Relaxed structures from a DFT study of an O vacancy holding one H in amorphous In-Ga-Zn oxide (In:Ga:Zn = 1:1:2)

They can include metastable forms and reference structures, such as a clean host or a free molecule. Learned potentials proposed many of the starting structures, and made any amorphous part.

A periodic cell (Ga18HIn18O89Zn36, charge +1), relaxed in r2SCAN:
162
Lattice="12.7268 0 0 0 12.7268 0 0 0 12.7268" pbc="T T T"
O 5.267 9.994 0.016
H 7.841 7.916 0.227
In 4.443 2.364 0.392
O 4.404 0.248 0.551
Zn 10.858 10.033 0.56
Ga 10.601 2.369 0.738
O 11.2 0.426 0.896
Zn 7.823 0.923 0.885
Ga 2.138 4.906 0.9
In 5.593 5.804 0.905
O 3.46 6.192 0.954
Zn 0.542 0.345 1.069
O 7.702 4.949 1.077
O 12.287 8.677 1.072
Zn 8.169 10.903 1.18
O 1.223 11.346 1.228
O 10.807 4.181 1.344
O 0.62 2.168 1.577
O 6.357 1.875 1.728
Zn 2.623 7.876 1.711
Zn 7.929 7.793 1.873
Ga 9.27 4.915 2.023
In 5.3 9.607 2.145
O 5.869 7.634 2.32
O 8.713 12.478 2.266
Zn 6.9 3.544 2.434
O 10.915 10.745 2.402
O 6.132 11.442 2.42
O 3.822 2.422 2.536
O 9.401 6.663 2.463
In 4.93 0.49 2.646
O 1.499 4.641 2.571
Ga 10.575 12.631 2.601
O 10.561 2.001 2.723
O 8.223 9.528 2.672
O 3.298 9.73 2.668
In 12.367 3.701 2.827
O 5.564 4.877 2.841
Ga 2.164 11.201 2.752
Zn 1.983 1.93 3.044
Zn 12.631 8.811 2.999
O 2.846 0.059 3.341
O 1.567 7.705 3.343
O 8.504 3.952 3.537
Ga 9.829 9.813 3.575
O 11.846 5.439 3.945
Ga 10.441 6.671 3.979
O 10.979 8.416 3.976
O 0.916 10.419 3.971
Ga 9.442 2.469 4.082
Zn 1.643 5.862 4.087
In 7.445 11.797 4.086
In 4.357 3.666 4.15
In 5.158 6.701 4.18
O 11.561 12.719 4.198
O 0.718 2.648 4.439
O 8.296 1.075 4.567
O 3.535 5.499 4.643
O 5.632 0.401 4.662
In 2.51 9.131 4.766
O 9.211 10.886 4.945
O 4.447 8.479 5.065
Ga 12.523 11.44 5.099
O 6.94 6.796 5.155
Zn 3.641 0.178 5.29
O 6.597 10.272 5.297
Zn 12.149 1.524 5.36
O 9.625 5.867 5.394
O 3.453 2.179 5.548
Zn 7.703 5.066 5.528
Zn 6.717 1.777 5.561
O 6.012 3.59 5.572
Zn 7.356 8.559 5.618
O 3.475 11.016 5.636
O 10.402 2.522 5.688
Zn 11.845 5.263 5.902
O 1.129 5.232 5.956
Ga 4.955 10.032 6.052
O 11.721 10.101 6.057
O 0.715 12.685 6.107
Zn 9.356 0.756 6.167
In 1.789 3.281 6.31
O 1.574 8.333 6.419
Ga 12.617 8.779 6.94
O 11.613 7.229 6.969
O 8.719 8.627 7.004
In 9.831 10.413 6.97
Zn 4.819 2.928 7.111
Zn 2.044 6.546 7.05
Zn 9.539 6.757 7.059
O 7.993 1.791 7.169
O 10.413 12.367 7.168
Zn 9.542 3.392 7.409
O 0.349 2.244 7.496
O 8.286 4.908 7.471
O 11.357 4.643 7.665
O 3.85 6.579 7.69
Ga 0.761 0.468 7.835
O 5.251 9.639 7.817
O 3.175 3.641 7.921
O 5.359 1.203 7.952
Ga 7.134 1.022 8.589
Ga 11.771 6.298 8.618
Zn 4.941 7.895 8.582
O 0.105 9.532 8.605
Ga 3.898 5.135 8.749
Zn 10.518 0.41 8.832
O 2.283 0.114 8.877
O 5.609 4.344 8.907
Ga 7.192 5.316 8.902
O 0.929 6.558 8.879
O 6.759 7.094 8.881
O 10.22 2.392 9.035
O 7.444 11.98 8.979
O 9.911 6.928 9.098
In 8.377 8.407 9.129
In 12.093 3.279 9.165
O 9.794 10.044 9.239
Zn 6.01 10.695 9.164
O 12.464 12.676 9.331
In 4.185 0.517 9.473
In 1.576 8.511 9.628
O 7.252 1.981 10.15
O 3.599 8.322 10.066
Zn 11.524 9.671 10.084
O 11.673 5.231 10.233
Zn 9.833 5.38 10.348
Ga 1.317 12.189 10.34
O 1.02 3.378 10.357
O 3.147 5.348 10.437
O 7.141 9.55 10.398
Zn 5.8 3.195 10.467
O 8.111 4.782 10.495
O 9.734 0.168 10.584
Zn 1.025 5.414 10.569
O 4.807 11.579 10.564
Zn 9.108 2.071 10.699
Zn 2.895 3.399 10.683
O 4.226 2.049 10.834
O 1.978 10.553 10.765
In 8.508 11.213 10.762
O 0.006 8.316 11.073
Zn 3.757 9.775 11.408
In 11.547 0.197 11.553
Zn 3.649 6.933 11.607
O 11.885 10.853 11.68
O 0.97 0.551 11.784
O 11.488 2.354 11.799
O 5.543 6.968 11.95
Zn 6.606 8.529 11.967
Zn 0.725 2.598 12.2
Zn 7.668 3.923 12.194
Ga 5.483 11.837 12.326
O 5.67 3.896 12.351
O 7.277 12.171 12.395
O 0.831 5.596 12.504
In 0.893 9.866 12.496
O 9.179 10.165 12.455
O 8.849 2.353 12.699
O 2.607 3.364 12.705
Zn 12.654 7.184 12.668
O 2.562 8.573 12.654

A periodic cell (Ga18HIn18O89Zn36, charge +1), relaxed in HSE06:
162
Lattice="12.7268 0 0 0 12.7268 0 0 0 12.7268" pbc="T T T"
O 5.261 10.002 0.012
H 7.863 7.928 0.213
In 4.441 2.371 0.4
O 4.423 0.265 0.547
Zn 10.867 10.033 0.548
Ga 10.597 2.35 0.755
O 11.204 0.403 0.901
Zn 7.814 0.915 0.889
Ga 2.132 4.912 0.894
In 5.585 5.798 0.905
O 3.457 6.188 0.957
Zn 0.536 0.338 1.061
O 7.709 4.964 1.073
O 12.299 8.683 1.065
Zn 8.188 10.894 1.167
O 1.238 11.344 1.227
O 10.813 4.159 1.358
O 0.62 2.163 1.586
O 6.356 1.877 1.733
Zn 2.632 7.88 1.708
Zn 7.929 7.777 1.872
Ga 9.275 4.901 2.021
In 5.297 9.616 2.129
O 5.859 7.649 2.317
O 8.708 12.463 2.267
Zn 6.905 3.555 2.421
O 10.9 10.733 2.395
O 6.115 11.44 2.433
O 3.834 2.432 2.543
O 9.403 6.645 2.46
In 4.939 0.497 2.639
O 1.477 4.661 2.558
Ga 10.568 12.614 2.599
O 10.559 1.971 2.72
O 8.223 9.519 2.654
O 3.307 9.733 2.664
Ga 2.172 11.2 2.75
In 12.373 3.705 2.825
O 5.569 4.887 2.834
Zn 1.991 1.937 3.042
Zn 12.626 8.799 2.998
O 2.859 0.058 3.324
O 1.571 7.714 3.342
O 8.522 3.919 3.502
Ga 9.821 9.8 3.563
O 11.803 5.409 3.958
Ga 10.42 6.658 3.986
O 10.966 8.401 3.963
O 0.924 10.427 3.971
Ga 9.44 2.444 4.073
In 4.376 3.673 4.147
Zn 1.674 5.866 4.077
In 7.44 11.783 4.079
In 5.154 6.721 4.166
O 11.554 12.693 4.193
O 0.714 2.656 4.436
O 5.628 0.405 4.649
O 8.293 1.053 4.564
O 3.559 5.501 4.617
In 2.506 9.136 4.76
O 9.192 10.851 4.938
O 4.429 8.482 5.061
Ga 12.525 11.432 5.102
O 6.899 6.813 5.179
Zn 3.657 0.174 5.265
Zn 12.146 1.511 5.327
O 6.579 10.277 5.292
O 9.576 5.893 5.397
O 3.447 2.195 5.534
Zn 6.724 1.77 5.555
O 6.007 3.579 5.571
Zn 7.665 5.101 5.592
Zn 7.349 8.572 5.638
O 3.466 11.014 5.636
O 10.394 2.497 5.68
O 1.156 5.232 5.946
Zn 11.879 5.272 5.904
Ga 4.942 10.03 6.048
O 11.726 10.097 6.064
O 0.681 12.693 6.117
Zn 9.343 0.758 6.175
In 1.796 3.286 6.303
O 1.569 8.331 6.397
Ga 12.628 8.778 6.943
O 11.626 7.228 6.968
O 8.721 8.635 7.013
In 9.835 10.402 6.956
Zn 4.803 2.913 7.101
Zn 2.051 6.559 7.056
Zn 9.563 6.771 7.064
O 7.981 1.785 7.174
O 10.365 12.346 7.18
Zn 9.538 3.383 7.416
O 0.39 2.259 7.511
O 8.283 4.9 7.502
O 11.368 4.648 7.657
O 3.852 6.578 7.707
Ga 0.777 0.482 7.837
O 5.256 9.646 7.81
O 3.181 3.658 7.904
O 5.349 1.21 7.983
Ga 7.128 1.032 8.602
Ga 11.782 6.297 8.615
Zn 4.944 7.902 8.575
O 0.12 9.52 8.606
Zn 10.539 0.404 8.833
Ga 3.905 5.132 8.753
O 2.285 0.114 8.889
O 5.612 4.366 8.939
Ga 7.196 5.324 8.932
O 0.929 6.571 8.881
O 6.776 7.102 8.895
O 10.248 2.388 9.033
O 7.431 11.996 9.005
In 12.104 3.289 9.144
O 9.928 6.948 9.099
In 8.384 8.414 9.127
O 9.792 10.04 9.233
Zn 6.008 10.7 9.167
O 12.473 12.675 9.317
In 4.173 0.527 9.491
In 1.572 8.511 9.646
O 7.273 2.004 10.148
O 3.587 8.326 10.067
Zn 11.528 9.681 10.075
O 11.677 5.225 10.216
Ga 1.302 12.184 10.337
O 1.006 3.372 10.363
O 3.141 5.345 10.433
Zn 9.839 5.416 10.352
O 7.15 9.549 10.389
Zn 5.799 3.189 10.474
O 8.125 4.799 10.514
O 9.745 0.154 10.583
Zn 1.021 5.405 10.567
O 4.804 11.595 10.564
Zn 9.128 2.055 10.707
Zn 2.882 3.406 10.705
O 4.219 2.057 10.837
O 1.969 10.558 10.77
In 8.508 11.213 10.755
O 0.006 8.325 11.072
Zn 3.744 9.778 11.411
In 11.539 0.191 11.565
Zn 3.652 6.932 11.602
O 11.902 10.86 11.672
O 0.951 0.545 11.777
O 11.474 2.333 11.819
O 5.539 6.966 11.968
Zn 6.605 8.525 11.956
Zn 0.71 2.589 12.202
Zn 7.674 3.923 12.202
Ga 5.485 11.841 12.321
O 5.672 3.886 12.368
O 9.193 10.171 12.434
O 7.276 12.161 12.395
O 0.836 5.608 12.501
In 0.895 9.872 12.499
O 8.851 2.347 12.71
O 2.607 3.364 12.719
Zn 12.649 7.192 12.654
O 2.549 8.577 12.652
